Relaxed structures: amorphous Fe54B20Co20Ta6

A learned potential made each cell by melting and quenching, and DFT then relaxed it at 0 K.

A cell of the glass, with its volume free (20 B, 20 Co, 54 Fe and 6 Ta atoms), relaxed in r2SCAN:
100
Lattice="10.2286 0 0 0 10.2286 0 0 0 10.2286" pbc="T T T"
B 7.205 4.622 0.063
B 1.91 9.341 0.195
B 0.489 0.326 0.517
Fe 0.972 2.533 0.464
Fe 3.232 4.724 0.474
Fe 5.78 8.096 0.623
Co 4.987 1.374 0.756
Co 2.124 7.308 0.812
B 8.733 1.887 1.059
B 3.451 2.672 1.069
Fe 2.494 0.83 1.204
B 7.003 1.227 1.163
Fe 5.721 5.664 1.243
B 4.044 6.954 1.242
Ta 8.519 9.613 1.22
Fe 0.859 5.127 1.284
Co 9.806 7.263 1.557
Co 7.101 3.344 1.756
Fe 8.317 5.398 1.825
Fe 3.572 9.049 1.829
Co 0.952 9.164 1.948
Fe 9.788 3.332 2.297
Fe 5.947 9.853 2.282
Fe 4.766 3.545 2.381
Fe 0.299 1.042 2.545
B 6.015 1.722 2.628
Co 2.237 3.109 2.6
Fe 7.353 7.521 2.659
Ta 2.986 5.626 2.877
Fe 8.035 1.329 3.011
Co 4.901 7.424 3.016
B 2.283 0.065 3.145
Fe 4.075 1.326 3.241
Fe 9.428 8.566 3.54
Fe 6.026 5.31 3.643
Fe 10.174 6.023 3.555
Fe 1.794 7.834 3.583
B 7.612 9.502 3.57
Fe 8.367 4.082 4.02
B 6.106 8.736 4.063
Fe 1.118 4.128 4.311
Fe 6.212 2.86 4.378
Fe 9.966 2.133 4.482
B 4.292 6.246 4.633
Co 6.293 0.444 4.688
Co 8.076 6.534 4.727
Ta 3.815 9.262 4.672
Fe 2.204 1.659 4.751
Fe 1.017 9.825 4.79
B 7.883 1.84 4.984
Ta 3.91 3.868 5.034
Fe 8.898 0.066 5.101
Fe 2.291 6.331 5.377
Co 5.597 7.432 5.454
Co 10.17 7.574 5.469
Fe 6.95 4.881 5.914
Co 9.805 5.122 5.936
Fe 7.596 8.575 5.916
Fe 4.57 1.519 5.962
B 0.654 3.005 6.058
B 1.799 8.352 6.068
Fe 8.657 3.05 6.292
Fe 0.347 1.026 6.655
Co 1.898 4.447 6.661
Fe 4.701 5.71 6.734
B 6.761 6.628 6.854
Co 5.258 9.67 6.932
Fe 2.685 10.132 6.936
Fe 3.663 7.866 7.024
Fe 2.454 2.257 7.113
Ta 7.367 0.791 7.184
Fe 6.1 3.207 7.26
Co 10.188 9.064 7.265
Fe 0.997 6.628 7.391
Fe 8.715 6.807 7.448
B 2.891 5.864 7.853
B 10.08 5.002 7.96
Fe 0.185 2.832 8.138
Fe 3.939 3.977 8.054
B 8.395 2.582 8.232
Fe 8.116 4.591 8.195
Fe 6.041 7.928 8.208
Co 5.032 1.486 8.371
Fe 1.99 8.269 8.61
Fe 8.21 8.914 8.643
Fe 6.05 5.576 8.775
Co 1.418 0.532 8.926
Fe 1.55 4.427 9.056
Fe 9.238 0.984 9.342
Fe 3.044 2.203 9.385
B 2.006 6.319 9.378
Fe 4.085 6.781 9.365
Ta 4.032 9.619 9.401
Fe 10.071 6.29 9.605
Co 7.125 2.319 9.677
Co 0.013 8.708 9.831
Co 6.556 10.133 9.754
Fe 5.229 3.563 10.048
Fe 7.803 6.885 10.129
Fe 9.153 3.79 10.17

A cell of the glass, with its volume free (20 B, 20 Co, 54 Fe and 6 Ta atoms), relaxed in r2SCAN:
100
Lattice="10.2413 0 0 0 10.2413 0 0 0 10.2413" pbc="T T T"
Fe 6.482 2.031 0.122
B 4.035 7.558 0.124
Fe 8.735 1.168 0.265
B 10.21 7.664 0.5
B 0.725 1.501 0.591
Ta 4.876 4.317 0.626
Fe 6.149 9.799 0.66
B 9.53 4.634 0.945
Co 5.843 7.087 0.869
Fe 2.123 8.004 0.901
Co 8.573 9.04 0.885
Fe 4.382 1.406 1.176
B 2.503 4.724 1.427
Fe 7.647 3.639 1.526
Fe 8.56 6.638 1.456
Co 0.844 6.111 1.567
Fe 9.806 2.702 1.687
Co 2.239 2.721 1.886
B 0.836 4.182 1.894
Co 4.241 8.984 1.948
Ta 2.116 0.021 2.023
Fe 9.837 0.427 2.168
Fe 7.466 0.856 2.252
Ta 3.81 6.537 2.25
Fe 10.205 8.366 2.497
B 5.416 0.264 2.611
Fe 6.52 5.535 2.724
Fe 5.873 2.604 2.84
Ta 6.774 8.395 2.842
Fe 3.982 4.048 3.015
Co 9.329 4.787 3.087
B 0.124 6.556 3.352
Fe 3.803 1.309 3.635
Fe 0.997 1.751 3.633
B 7.353 3.846 3.636
Fe 1.815 5.038 3.584
Fe 2.041 7.645 3.671
B 0.543 9.889 3.819
Fe 8.609 2.253 3.939
B 2.481 3.102 4.121
Co 8.527 7.065 4.107
Fe 8.707 9.717 4.144
Fe 4.565 8.623 4.328
Fe 6.241 0.618 4.4
B 5.818 4.475 4.429
Fe 4.052 6.035 4.825
Fe 2.311 9.987 4.812
Co 4.336 3.136 5.107
Co 0.313 3.447 5.091
Fe 6.39 6.602 5.109
Co 0.222 5.86 5.183
Fe 8.144 4.814 5.257
Fe 0.361 8.382 5.307
Co 6.606 2.727 5.426
B 8.01 0.826 5.521
B 2.082 6.492 5.501
Fe 0.046 0.792 5.651
Fe 6.899 8.959 5.67
Fe 2.343 1.875 5.753
Fe 4.452 0.255 6.014
Fe 2.393 4.364 6.041
Co 2.791 8.248 6.193
Fe 8.907 7.038 6.5
Fe 5.312 4.753 6.619
Co 4.973 7.759 6.734
Ta 8.68 2.656 6.804
Fe 8.779 9.683 6.985
Fe 6.605 0.939 7.121
Fe 10.025 4.702 7.248
Fe 4.166 2.364 7.313
Fe 3.312 6.078 7.325
Co 1.06 6.66 7.409
Fe 2.431 0.325 7.629
Co 1.363 2.888 7.603
Fe 7.646 5.198 7.602
Co 0.661 8.973 7.65
B 4.131 9.397 7.725
Fe 7.039 7.578 7.814
B 1.618 4.822 8.301
Fe 6.203 3.319 8.404
Ta 10.2 1.137 8.533
Fe 2.873 8.03 8.642
B 7.84 1.781 8.732
Co 3.449 4.056 8.668
Co 5.067 0.719 8.828
Fe 5.192 5.999 8.824
Fe 9.103 7.846 8.945
Fe 7.564 9.898 8.999
Fe 5.364 8.516 9.074
B 0.971 7.598 9.312
Fe 10.064 5.739 9.446
B 4.535 2.501 9.527
Co 8.745 3.521 9.463
Fe 2.529 1.783 9.73
Fe 2.548 5.932 9.892
Fe 7.353 5.483 9.992
B 7.247 7.956 9.994
Fe 3.469 9.775 9.986
Co 1.069 3.708 10.052
Fe 0.701 9.627 10.125

A cell of the glass, with its volume free (20 B, 20 Co, 54 Fe and 6 Ta atoms), relaxed in r2SCAN:
100
Lattice="10.2246 0 0 0 10.2246 0 0 0 10.2246" pbc="T T T"
B 9.381 1.413 0.08
Fe 0.065 6.457 0.182
Fe 2.895 6.758 0.185
Co 5.664 5.992 0.518
Co 2.78 2.822 0.631
Fe 1.316 8.531 0.614
B 0.542 0.609 0.803
Fe 4.919 1.299 0.828
Fe 4.374 8.576 0.772
Fe 2.695 0.193 0.935
B 2.737 4.828 1.048
B 0.96 4.427 1.061
Fe 8.046 6.898 1.287
Fe 6.548 9.675 1.391
B 6.137 7.595 1.619
Fe 8.792 0.208 1.741
Fe 7.338 2.19 1.839
Co 7.531 4.624 1.762
Fe 10.133 2.698 1.861
B 1.667 1.726 1.982
Ta 4.888 3.681 1.961
Co 9.793 8.243 2.025
Fe 9.725 5.243 2.28
Fe 3.941 6.152 2.302
Fe 1.552 6.3 2.269
B 4.551 10.141 2.347
Fe 0.774 0.032 2.848
B 5.541 1.5 2.921
Fe 2.248 3.919 2.911
Ta 2.71 8.529 2.922
Fe 3.407 1.512 2.966
Co 5.199 8.39 3.115
B 8.726 3.718 3.246
Fe 6.218 6.02 3.194
Co 7.751 8.158 3.242
Co 6.989 0.197 3.744
B 9.111 9.65 3.705
Fe 9.076 1.743 3.759
Fe 6.768 3.488 3.847
B 0.385 6.091 4.02
Fe 1.24 1.932 4.136
B 4.432 6.837 4.192
Fe 0.399 8.088 4.206
Fe 8.426 5.932 4.284
Fe 0.334 4.103 4.453
Fe 4.355 4.695 4.458
Co 2.416 6.172 4.633
Fe 4.751 0.055 4.67
Co 4.935 2.414 4.768
Co 2.214 10.071 4.947
B 3.063 1.629 4.976
Fe 6.204 7.816 5.074
Fe 10.071 0.184 5.382
Fe 3.579 8.269 5.368
Fe 8.513 3.622 5.505
Co 2.571 3.5 5.579
Fe 8.537 8.586 5.624
Fe 7.807 1.326 5.654
B 10.042 2.263 5.711
Co 6.569 5.107 5.768
B 6.661 9.823 5.762
B 6.5 3.017 5.921
Fe 0.444 6.16 6.166
Fe 4.555 6.326 6.322
Fe 0.91 8.58 6.479
B 2.548 7.207 6.716
Fe 1.451 1.305 6.823
Fe 3.833 1.254 6.817
Co 4.75 3.757 6.883
Co 5.329 8.964 6.994
Fe 6.075 1.277 7.15
Fe 7.036 7.1 7.122
Fe 8.585 5.285 7.175
Fe 0.361 3.8 7.251
Fe 2.602 5.289 7.291
Fe 2.974 9.282 7.41
B 9.61 9.525 7.425
Fe 7.616 9.639 7.661
Co 7.3 3.364 7.791
Ta 9.234 1.55 7.85
Fe 2.67 3.084 8.109
Co 9.307 7.611 8.058
Co 5.869 5.406 8.271
B 10.21 5.694 8.39
Fe 1.537 7.324 8.54
Fe 4.224 7.337 8.522
Fe 0.974 9.906 8.873
Co 2.993 0.992 9.022
Fe 4.869 2.52 8.955
Fe 4.919 10.009 9.039
Fe 1.575 4.764 9.4
Fe 7.981 5.914 9.379
Co 0.938 2.104 9.507
Ta 6.626 8.108 9.483
B 2.91 8.914 9.481
Ta 7.156 1.165 9.649
Co 4.044 4.701 9.595
Ta 9.275 3.829 9.829
Fe 9.068 9.179 9.866
Fe 6.53 3.757 10.082

A cell of the glass, with its volume free (20 B, 20 Co, 54 Fe and 6 Ta atoms), relaxed in r2SCAN:
100
Lattice="10.2145 0 0 0 10.2145 0 0 0 10.2145" pbc="T T T"
Fe 3.307 1.174 0.072
Fe 0.733 7.96 0.1
Fe 7.021 9.658 0.23
Co 2.025 5.054 0.293
Fe 8.32 1.4 0.399
Fe 10.086 5.782 0.433
Fe 4.154 3.726 0.454
Fe 9.408 3.484 0.554
B 1.611 9.817 0.69
Fe 6.496 3.614 0.847
Ta 4.421 6.292 0.772
Fe 8.418 7.695 0.953
Fe 1.824 2.967 1.369
B 6.44 1.549 1.462
B 6.795 6.296 1.46
Fe 9.752 9.81 1.466
Fe 3.352 8.77 1.589
Co 4.976 0.2 1.724
Fe 5.847 8.193 1.718
Fe 2.125 6.735 1.968
B 1.296 8.756 2.001
Co 4.109 2.278 2.178
Fe 2.073 0.68 2.421
Fe 8.348 5.118 2.402
Fe 7.556 0.034 2.526
Fe 7.886 2.651 2.536
Co 0.654 4.719 2.472
Co 10.084 1.756 2.555
Co 3.329 4.689 2.56
Fe 10.157 7.31 2.67
Fe 5.784 4.901 2.792
Ta 7.599 7.444 3.515
Fe 5.926 1.629 3.646
Fe 5.35 9.321 3.798
B 4.529 3.184 3.858
Ta 4.334 6.964 3.865
Co 9.423 9.421 3.898
B 9.716 5.75 3.971
Ta 2.129 3.057 4.072
Ta 2.073 8.695 4.119
Fe 9.552 3.627 4.162
Fe 1.766 5.781 4.283
Fe 3.609 0.831 4.413
Fe 7.002 3.786 4.52
B 7.352 9.579 4.51
Co 0.839 0.892 4.622
Co 8.319 1.281 4.603
Fe 4.256 4.762 5.02
B 6.153 5.842 5.042
Co 0.028 7.299 5.167
Fe 8.205 5.769 5.455
Fe 6.243 7.903 5.476
B 6.394 2.182 5.587
B 0.416 9.226 5.576
Co 4.06 8.819 5.837
Fe 6.144 0.242 5.955
B 2.319 1.784 5.979
Fe 4.378 2.533 5.995
B 8.678 3.95 6.038
Co 0.331 5.039 6.053
Fe 0.272 2.67 6.314
Fe 2.453 6.936 6.381
Ta 8.408 8.586 6.44
Co 2.086 10.036 6.528
Fe 9.617 0.454 6.577
Fe 2.409 3.999 6.633
Fe 8.002 2.274 6.721
Fe 6.372 4.165 6.727
Co 4.782 6.433 6.721
B 4.377 4.463 7.044
B 9.51 6.573 6.98
B 5.991 1.911 7.379
Fe 7.13 6.558 7.538
Fe 0.695 8.376 7.593
Fe 4.264 0.442 7.661
Fe 5.793 8.654 7.703
B 3.609 8.457 7.776
Co 2.149 1.878 7.987
Co 8.882 4.631 7.969
B 0.714 0.464 8.111
Fe 7.358 0.417 8.174
Co 0.943 6.049 8.264
Fe 4.438 2.924 8.435
Fe 9.475 1.959 8.534
Fe 3.272 5.229 8.593
B 4.69 7.077 8.69
B 7.633 8.569 8.715
Fe 0.771 3.801 8.803
Fe 7.244 3.011 8.898
Fe 5.63 5.046 8.863
Fe 9.059 7.145 8.859
Fe 2.249 9.704 8.994
Fe 9.43 9.629 9.182
Co 2.69 7.371 9.255
B 2.577 3.142 9.533
Co 5.681 1.322 9.732
Co 6.477 7.279 9.751
Fe 4.565 9.029 9.758
Fe 7.798 5.318 10.019
Fe 0.814 1.366 10.18
